Relaxed surfaces of Sm2HfN3 (C2/m)

Miller indices refer to the conventional cell with roughly a = 5.9 Å, b = 10.2 Å, c = 6.0 Å, beta = 109.1°. A slab's termination, or an adsorbate's site, needn't be the most stable one. Unless it was free, the lattice is the bulk crystal's, which may come from another functional.

A (131) slab (6 Hf, 18 N and 12 Sm atoms), relaxed in RPBE:
36
Lattice="7.7689 0 0 -3.1611 9.2908 0 0 0 20.6569" pbc="T T F"
N 4.872 1.662 7.825
N 1.325 3.197 7.85
N -0.027 7.518 7.84
Sm 2.256 8.521 7.842
Sm 2.211 0.828 7.905
Sm 3.84 3.882 7.887
N -1.443 4.57 7.934
Sm -2.345 6.929 7.891
N -0.048 0.15 8.063
Hf 6.942 2.383 8.121
Hf 0.719 5.408 8.134
N 2.883 6.135 8.084
Sm 4.601 1.529 10.274
N 6.945 2.237 10.255
Sm 1.488 3.115 10.328
N 0.828 5.482 10.272
Hf 3.038 6.253 10.331
N 5.19 7.07 10.322
Sm -0.092 7.761 10.328
N 2.395 8.451 10.334
Hf 4.546 9.268 10.326
N 2.148 0.749 10.385
N 3.801 3.994 10.402
Sm 6.145 4.702 10.383
Hf 2.257 0.823 12.523
Hf 3.804 3.847 12.536
N 0.094 0.096 12.573
N 3.025 6.08 12.594
N 4.42 1.661 12.723
Sm 6.906 2.348 12.77
N 1.652 3.034 12.807
N 5.873 4.569 12.832
Sm 0.766 5.403 12.752
Sm 5.329 7 12.815
N -0.157 8.003 12.817
Sm 2.16 8.592 12.766

A (131) slab with N added as an adsorbate (6 Hf, 19 N and 12 Sm atoms), relaxed in RPBE with the first 22 atoms held:
37
Lattice="7.7689 0 0 -3.1611 9.2908 0 0 0 20.6569" pbc="T T F"
N 4.872 1.662 6.575
N 1.325 3.197 6.6
Sm 3.84 3.882 6.637
Sm -2.345 6.929 6.641
N -0.027 7.518 6.59
Sm 2.256 8.521 6.592
Sm 2.211 0.828 6.655
N -1.443 4.57 6.684
N -0.048 0.15 6.813
N 2.883 6.135 6.834
Hf 6.942 2.383 6.871
Hf 0.719 5.408 6.884
Sm 4.601 1.529 9.024
N 6.945 2.237 9.005
N 0.828 5.482 9.022
Sm 1.488 3.115 9.078
Sm 6.145 4.702 9.133
Hf 3.038 6.253 9.081
N 5.19 7.07 9.072
Sm -0.092 7.761 9.078
N 2.395 8.451 9.084
Hf 4.546 9.268 9.076
N 2.179 0.759 9.125
N 3.8 3.997 9.162
N 0.018 0.053 11.127
Hf 3.803 3.867 11.287
N 3.05 6.089 11.343
Hf 2.285 0.841 11.364
N 4.401 1.649 11.481
N 1.676 3.06 11.544
Sm 0.771 5.402 11.494
N -0.106 8.003 11.531
Sm 6.916 2.342 11.615
N 5.899 4.571 11.604
Sm 5.33 7.017 11.645
Sm 2.177 8.584 11.576
N 0.283 0.186 12.494

A (131) slab with N added as an adsorbate (6 Hf, 19 N and 12 Sm atoms), relaxed in RPBE with the first 22 atoms held:
37
Lattice="7.7689 0 0 -3.1611 9.2908 0 0 0 20.6569" pbc="T T F"
N 4.872 1.662 6.575
N 1.325 3.197 6.6
Sm 3.84 3.882 6.637
Sm -2.345 6.929 6.641
N -0.027 7.518 6.59
Sm 2.256 8.521 6.592
Sm 2.211 0.828 6.655
N -1.443 4.57 6.684
N -0.048 0.15 6.813
N 2.883 6.135 6.834
Hf 6.942 2.383 6.871
Hf 0.719 5.408 6.884
Sm 4.601 1.529 9.024
N 6.945 2.237 9.005
N 0.828 5.482 9.022
Sm 1.488 3.115 9.078
Sm 6.145 4.702 9.133
Hf 3.038 6.253 9.081
N 5.19 7.07 9.072
Sm -0.092 7.761 9.078
N 2.395 8.451 9.084
Hf 4.546 9.268 9.076
N 2.148 0.732 9.14
N 3.798 4.012 9.123
Hf 2.27 0.736 11.26
N 3.026 6.204 11.286
N 0.092 0.09 11.35
Hf 3.793 3.861 11.386
N 4.419 1.668 11.473
Sm 6.856 2.346 11.533
N 1.596 3.019 11.456
Sm 2.193 8.587 11.497
N 5.869 4.572 11.585
Sm 0.818 5.395 11.646
Sm 5.324 7.003 11.564
N -0.165 8.011 11.58
N 2.029 3.666 12.671

A (10-1) slab (6 Hf, 18 N and 12 Sm atoms), relaxed in RPBE:
36
Lattice="6.9621 0 0 0 10.3597 0 0 0 20.6299" pbc="T T F"
Sm 3.476 0 7.85
N 1.861 1.9 7.82
N 4.984 5.18 7.85
N 1.861 8.459 7.82
Sm 6.935 0 7.902
Sm 6.961 3.462 7.882
N 1.964 5.18 7.898
Sm 6.961 6.897 7.882
N 5.144 1.843 8.048
N 5.144 8.517 8.048
Hf 3.468 3.482 8.099
Hf 3.468 6.878 8.099
N 3.526 3.362 10.236
N 3.526 6.998 10.236
N 3.658 0 10.328
N 6.74 0 10.302
Sm 1.718 1.677 10.315
Hf 5.199 1.691 10.315
Sm 1.718 5.18 10.315
Sm 5.199 5.18 10.315
Sm 1.718 8.683 10.315
Hf 5.199 8.668 10.315
N 6.871 3.362 10.394
N 6.871 6.998 10.394
Hf 6.929 3.482 12.531
Hf 6.929 6.878 12.531
N 5.253 1.843 12.582
N 5.253 8.517 12.582
Sm 3.462 0 12.728
Sm 3.436 3.462 12.748
N 1.471 5.18 12.732
Sm 3.436 6.897 12.748
Sm 6.921 0 12.78
N 1.574 1.9 12.81
N 5.414 5.18 12.78
N 1.574 8.459 12.81

A (10-1) slab with N added as an adsorbate (6 Hf, 19 N and 12 Sm atoms), relaxed in RPBE with the first 22 atoms held:
37
Lattice="6.9621 0 0 0 10.3597 0 0 0 20.6299" pbc="T T F"
Sm 3.476 0 6.6
N 1.861 1.9 6.57
Sm 6.961 3.462 6.632
N 1.964 5.18 6.648
N 4.984 5.18 6.6
Sm 6.961 6.897 6.632
N 1.861 8.459 6.57
Sm 6.935 0 6.652
N 5.144 1.843 6.798
Hf 3.468 3.482 6.849
Hf 3.468 6.878 6.849
N 5.144 8.517 6.798
N 3.526 3.362 8.986
N 3.526 6.998 8.986
N 3.658 0 9.078
N 6.74 0 9.052
Sm 1.718 1.677 9.065
Hf 5.199 1.691 9.065
Sm 1.718 5.18 9.065
Sm 5.199 5.18 9.065
Sm 1.718 8.683 9.065
Hf 5.199 8.668 9.065
N 6.898 3.382 9.131
N 6.871 7.003 9.151
N 5.231 1.795 11.117
Hf 6.918 6.894 11.28
N 5.271 8.532 11.338
Hf 6.946 3.51 11.369
N 1.618 1.91 11.495
N 1.472 5.151 11.514
N 5.42 5.22 11.5
Sm 3.439 6.904 11.489
Sm 3.475 10.347 11.528
Sm 6.911 0.023 11.616
Sm 3.457 3.452 11.618
N 1.592 8.505 11.567
N 5.409 2.034 12.485
